Relaxed structures from a DFT study of the etch step (*O)Si(CH3)3 + HCl(g) → *OH + SiCl(CH3)3(g) (HCl breaking the last Si-O back bond) on α-cristobalite SiO2(101) with 2.4 OSiMe3 and 2.4 OH per nm²

They can include metastable forms and reference structures, such as a clean host or a free molecule. Learned potentials proposed many of the starting structures, and made any amorphous part.

A slab (C9H40O64Si35), relaxed in r2SCAN+rVV10 with the first 40 atoms held:
148
Lattice="12.8567 0 0 -2.0524 12.6918 0 0 0 27.5" pbc="T T F"
H 7.08 2.814 6
H 3.353 5.987 6
H -0.375 9.16 6
H 8.755 12.333 6
H 1.73 0.184 6.474
H 10.859 3.357 6.474
H 7.132 6.53 6.474
H 3.405 9.703 6.474
O 5.86 1.102 7.332
O 2.133 4.275 7.332
O 11.262 7.448 7.332
O 7.535 10.621 7.332
Si 6.589 2.542 7.355
Si 2.862 5.715 7.355
Si -0.866 8.888 7.355
Si 8.264 12.061 7.355
Si 2.254 0.295 7.843
O 9.267 0.518 7.773
Si 11.383 3.467 7.843
O 5.539 3.691 7.773
Si 7.656 6.64 7.843
O 1.812 6.864 7.773
Si 3.929 9.813 7.843
O 10.941 10.037 7.773
O 0 2.816 7.898
O 9.129 5.989 7.898
O 5.402 9.162 7.898
O 1.675 12.335 7.898
Si 5.232 0.017 8.345
O 2.383 1.84 8.29
Si 1.505 3.19 8.345
O 11.512 5.013 8.29
Si 10.634 6.363 8.345
O 7.785 8.186 8.29
Si 6.907 9.536 8.345
O 4.058 11.358 8.29
O 7.806 2.577 8.414
O 4.078 5.75 8.414
O 0.351 8.923 8.414
O 9.481 12.096 8.414
Si 9.102 1.72 8.84
Si 1.651 8.069 8.847
O 10.409 2.671 8.866
Si 5.379 4.892 8.853
O 6.682 5.847 8.865
O 2.956 9.019 8.864
Si 10.776 11.237 8.853
O -0.774 12.19 8.865
O 5.289 0.623 9.84
O 1.51 3.802 9.849
O 10.662 6.989 9.831
O 6.955 10.169 9.823
O 8.859 1.132 10.318
O 1.453 7.507 10.346
O 10.558 10.664 10.346
O 5.191 4.324 10.354
O 5.582 8.436 11.24
Si 4.68 0.333 11.303
O 0.183 2.073 11.303
Si 0.945 3.5 11.332
O 9.325 5.248 11.272
Si 10.055 6.693 11.294
Si 6.338 9.868 11.276
O 1.828 11.618 11.269
O 5.282 11.031 11.641
O 3.657 1.524 11.667
O 9.004 7.856 11.677
Si 9.454 1.272 11.809
O -0.099 4.649 11.79
O 10.917 0.6 11.871
Si 5.737 4.472 11.873
Si 2.006 7.67 11.857
Si -1.742 10.787 11.861
O 7.211 3.83 12.016
O 3.478 7.028 11.992
O -0.265 10.147 11.95
Si 12.412 0.998 12.344
O 9.607 2.82 12.255
O 5.848 6.024 12.319
Si 5.008 7.399 12.349
O 2.117 9.211 12.332
O -1.625 12.332 12.334
O 5.844 0.316 12.427
O 2.142 3.507 12.418
Si 8.745 4.189 12.354
O 11.248 6.706 12.383
O 7.515 9.89 12.378
Si 1.242 10.571 12.361
O 8.45 0.492 12.801
Si 3.467 2.659 12.802
O 4.729 3.67 12.845
Si -0.286 5.883 12.821
O 0.998 6.862 12.822
Si 8.818 9.023 12.792
O 10.12 9.972 12.84
Si 5.133 12.172 12.779
O 5.212 8.025 13.84
O 12.443 1.575 13.86
O 8.825 4.802 13.857
O 1.343 11.184 13.859
H 12.188 2.488 14.016
H 4.902 8.924 14
H 1.161 12.12 13.991
O 3.292 1.918 14.219
H 9.683 5.1 14.174
O 5.039 11.455 14.216
O -0.51 5.339 14.328
O 8.61 8.395 14.272
H 7.773 7.939 14.414
H -0.497 8.457 14.777
H 7.992 12.063 14.985
H 10.742 7.901 15.212
H 6.457 1.31 15.512
H 8.194 1.585 15.507
H 1.998 6.707 15.462
C -1.069 7.902 15.525
H 1.034 3.433 15.594
H 7.679 10.438 15.6
H 4.045 4.538 15.712
Si 5.645 11.863 15.719
Si -0.392 6.191 15.775
C 7.466 11.498 15.759
Si 3.173 2.224 15.85
C 7.398 0.999 15.972
H 5.353 3.397 16.005
H 0.764 1.77 16.113
C 1.406 2.642 16.25
C 4.318 3.634 16.262
C 1.395 6.311 16.284
H 4.659 0.328 16.458
H -1.006 8.466 16.461
H 0.912 12.527 16.456
H 1.823 5.357 16.59
C 3.649 0.648 16.716
H 10.389 5.218 16.713
H 7.897 11.782 16.724
H 4.953 9.739 16.755
H 3.632 10.908 16.803
C 4.711 10.793 16.92
H 7.356 1.268 17.03
H 11.782 4.182 17.047
C 11.446 5.22 16.991
H 1.492 7.006 17.123
H 1.309 2.985 17.283
H 4.281 3.872 17.328
H 3.607 0.776 17.8
H 11.518 5.649 17.993
H 4.968 11.031 17.955

A slab (C9H40O64Si35), relaxed in r2SCAN+rVV10 with the first 40 atoms held:
148
Lattice="12.8567 0 0 -2.0524 12.6918 0 0 0 27.5" pbc="T T F"
H 7.08 2.814 6
H 3.353 5.987 6
H -0.375 9.16 6
H 8.755 12.333 6
H 1.73 0.184 6.474
H 10.859 3.357 6.474
H 7.132 6.53 6.474
H 3.405 9.703 6.474
O 5.86 1.102 7.332
O 2.133 4.275 7.332
O 11.262 7.448 7.332
O 7.535 10.621 7.332
Si 6.589 2.542 7.355
Si 2.862 5.715 7.355
Si -0.866 8.888 7.355
Si 8.264 12.061 7.355
Si 2.254 0.294 7.843
O 9.266 0.518 7.774
Si 11.383 3.467 7.843
O 5.539 3.691 7.774
Si 7.656 6.64 7.843
O 1.812 6.864 7.774
Si 3.929 9.813 7.843
O 10.942 10.037 7.774
O 0 2.816 7.898
O 9.129 5.989 7.898
O 5.402 9.162 7.898
O 1.675 12.335 7.898
Si 5.232 0.017 8.345
O 2.383 1.84 8.29
Si 1.505 3.19 8.345
O 11.512 5.013 8.29
Si 10.634 6.363 8.345
O 7.785 8.186 8.29
Si 6.907 9.536 8.345
O 4.058 11.358 8.29
O 7.806 2.577 8.414
O 4.078 5.75 8.414
O 0.351 8.923 8.414
O 9.48 12.096 8.414
Si 9.103 1.723 8.843
Si 1.652 8.069 8.848
O 10.41 2.671 8.866
Si 5.376 4.893 8.851
O 6.682 5.845 8.865
O 2.956 9.021 8.864
Si 10.774 11.236 8.858
O -0.774 12.187 8.866
O 5.298 0.614 9.843
O 1.519 3.796 9.846
O 10.698 6.978 9.831
O 6.928 10.18 9.823
O 8.866 1.163 10.333
O 5.159 4.335 10.349
O 1.466 7.505 10.348
O 10.541 10.676 10.357
O 5.573 8.437 11.24
Si 4.667 0.335 11.298
O 0.19 2.066 11.311
Si 0.944 3.5 11.326
O 9.302 5.266 11.262
Si 10.079 6.686 11.287
Si 6.318 9.876 11.278
O 1.803 11.626 11.263
O 3.653 1.543 11.633
O 9.031 7.867 11.623
O -0.099 4.66 11.749
O 5.269 11.028 11.692
Si 9.436 1.309 11.835
O 10.901 0.644 11.914
Si 5.724 4.47 11.859
Si 1.994 7.674 11.867
Si 11.087 10.787 11.88
O 7.199 3.827 11.953
O 3.473 7.046 12.033
O -0.289 10.155 11.958
O 9.571 2.848 12.319
O 5.849 6.021 12.319
O 2.098 9.221 12.33
O 5.815 0.312 12.439
Si 12.406 1.018 12.373
O 2.14 3.52 12.413
Si 8.716 4.22 12.355
O 11.245 6.69 12.402
Si 5.012 7.399 12.354
O 7.512 9.891 12.365
Si 1.22 10.579 12.359
O -1.668 12.326 12.371
O 8.425 0.516 12.806
Si 3.46 2.661 12.785
O 4.727 3.669 12.844
Si -0.283 5.858 12.823
O 0.983 6.866 12.823
Si 8.8 8.997 12.758
Si 5.113 12.192 12.81
O 10.102 9.945 12.858
O 5.264 8.035 13.842
O 12.465 1.614 13.879
O 8.839 4.827 13.855
O 1.327 11.195 13.853
H 12.195 2.526 14.033
H 8.678 5.766 13.996
H 4.86 8.89 14.03
H 1.144 12.132 13.984
O 3.281 1.891 14.182
O 8.48 8.242 14.171
O -0.441 5.249 14.303
O 5.032 11.53 14.275
H 7.534 8.191 14.366
H 8.074 11.988 14.705
H -0.751 8.298 14.91
H 10.529 7.603 15.286
H 8.128 1.583 15.408
H 7.824 10.383 15.401
C 7.632 11.448 15.546
C 11.565 7.667 15.621
H 1.826 6.814 15.681
Si 5.821 11.834 15.718
Si 3.28 2.104 15.831
H 1.132 3.298 15.759
H 4.094 4.437 15.774
Si -0.493 5.997 15.8
H 5.445 3.313 15.87
H 4.709 0.089 16.008
C 7.67 0.939 16.164
H 0.892 1.615 16.207
C 4.434 3.506 16.236
H 6.622 1.227 16.262
C 1.539 2.481 16.358
C 1.253 6.233 16.408
H 8.167 11.754 16.449
C 3.842 0.479 16.546
H 10.361 4.746 16.479
H 1.001 12.417 16.478
H 1.778 5.294 16.58
H -1.287 8.188 16.583
H 5.134 9.66 16.674
C 11.367 4.87 16.889
H 11.823 3.88 16.962
C 5.007 10.709 16.956
H 3.936 10.907 17.028
H 8.162 1.152 17.116
H 4.491 3.673 17.315
H 1.253 6.791 17.349
H 1.489 2.773 17.41
H 4.115 0.577 17.6
H 11.275 5.271 17.901
H 5.442 10.835 17.95

A slab (C9H40O64Si35), relaxed in r2SCAN+rVV10 with the first 40 atoms held:
148
Lattice="12.8567 0 0 -2.0524 12.6918 0 0 0 27.5" pbc="T T F"
H 7.08 2.814 6
H 3.353 5.987 6
H -0.375 9.16 6
H 8.755 12.333 6
H 1.73 0.184 6.474
H 10.859 3.357 6.474
H 7.132 6.53 6.474
H 3.405 9.703 6.474
O 5.86 1.102 7.332
O 2.133 4.275 7.332
O 11.262 7.448 7.332
O 7.535 10.621 7.332
Si 6.589 2.542 7.355
Si 2.862 5.715 7.355
Si -0.866 8.888 7.355
Si 8.264 12.061 7.355
Si 2.254 0.295 7.843
O 9.267 0.518 7.773
Si 11.383 3.467 7.843
O 5.539 3.691 7.773
Si 7.656 6.64 7.843
O 1.812 6.864 7.773
Si 3.929 9.813 7.843
O 10.941 10.037 7.773
O 0 2.816 7.898
O 9.129 5.989 7.898
O 5.402 9.162 7.898
O 1.675 12.335 7.898
Si 5.232 0.017 8.345
O 2.383 1.84 8.29
Si 1.505 3.19 8.345
O 11.512 5.013 8.29
Si 10.634 6.363 8.345
O 7.785 8.186 8.29
Si 6.907 9.536 8.345
O 4.058 11.358 8.29
O 7.806 2.577 8.414
O 4.078 5.75 8.414
O 0.351 8.923 8.414
O 9.481 12.096 8.414
Si 9.101 1.721 8.85
Si 1.648 8.069 8.843
O 10.41 2.668 8.866
Si 5.376 4.894 8.852
O 6.683 5.843 8.865
O 2.957 9.016 8.865
Si 10.777 11.238 8.852
O -0.773 12.19 8.865
O 5.288 0.627 9.837
O 1.517 3.8 9.848
O 10.695 6.973 9.834
O 6.974 10.152 9.832
O 8.858 1.164 10.345
O 1.417 7.512 10.337
O 10.563 10.667 10.347
O 5.159 4.342 10.353
O 5.644 8.383 11.244
Si 4.695 0.303 11.298
O 0.219 2.042 11.294
Si 0.968 3.476 11.333
O 9.383 5.204 11.273
Si 10.118 6.644 11.299
Si 6.373 9.825 11.288
O 1.871 11.573 11.251
O 3.65 1.464 11.694
O 9.047 7.793 11.676
O 5.306 10.977 11.656
Si 9.442 1.266 11.848
O -0.083 4.609 11.809
Si 2.015 7.642 11.83
O 10.921 0.625 11.878
O 7.221 3.833 11.918
Si 5.737 4.456 11.861
O 3.491 6.999 11.87
O -0.249 10.15 11.942
Si -1.731 10.78 11.861
Si 12.422 0.998 12.349
Si 4.993 7.37 12.334
O 2.13 9.177 12.338
O 5.874 0.296 12.404
O 9.555 2.795 12.373
O 2.176 3.488 12.407
Si 8.734 4.19 12.364
O 5.832 5.992 12.375
O 11.305 6.683 12.39
O 7.553 9.845 12.395
Si 1.266 10.544 12.351
O -1.634 12.318 12.358
O 8.473 0.419 12.827
Si 3.484 2.625 12.806
O 4.767 3.609 12.834
Si -0.242 5.844 12.844
O 1.049 6.817 12.816
Si 8.856 8.961 12.771
O 10.137 9.944 12.83
Si 5.137 12.126 12.783
O 5.044 8.038 13.817
O 1.377 11.174 13.844
O 12.464 1.592 13.857
O 8.831 4.819 13.855
H 4.669 8.923 13.903
H 12.136 2.483 14.015
H 8.59 5.743 13.992
H 1.156 12.103 13.969
O 3.303 1.913 14.238
O 8.644 8.175 14.18
O 4.952 11.389 14.198
O -0.405 5.309 14.353
H -0.422 8.436 14.8
H 8.299 8.677 14.925
H 10.798 7.859 15.124
H 7.726 10.826 15.349
C -1.039 7.875 15.509
H 1.021 3.442 15.591
H 4.026 4.634 15.574
H 2.01 6.773 15.587
H 6.694 9.4 15.678
H 8.606 0.893 15.824
Si -0.368 6.164 15.793
Si 5.367 11.429 15.8
Si 3.202 2.309 15.851
H 5.354 3.526 15.9
H 6.873 1.15 15.979
C 6.93 10.425 15.983
H 0.816 1.784 16.146
C 4.321 3.763 16.165
C 7.699 0.509 16.296
C 1.428 2.681 16.259
C 1.396 6.323 16.372
H -1.038 8.435 16.449
H 3.012 10.932 16.377
H 4.024 9.498 16.514
H 4.791 0.554 16.588
H 10.411 5.114 16.585
H 1.084 12.632 16.554
H 1.848 5.372 16.651
C 3.987 10.574 16.707
C 3.752 0.809 16.8
C 11.428 5.201 16.976
H 7.287 10.403 17.015
H 11.816 4.191 17.124
H 4.302 4.057 17.217
H 1.442 6.983 17.243
H 1.33 3.039 17.287
H 7.811 0.617 17.377
H 4.058 10.718 17.788
H 3.666 0.979 17.876
H 11.377 5.688 17.953
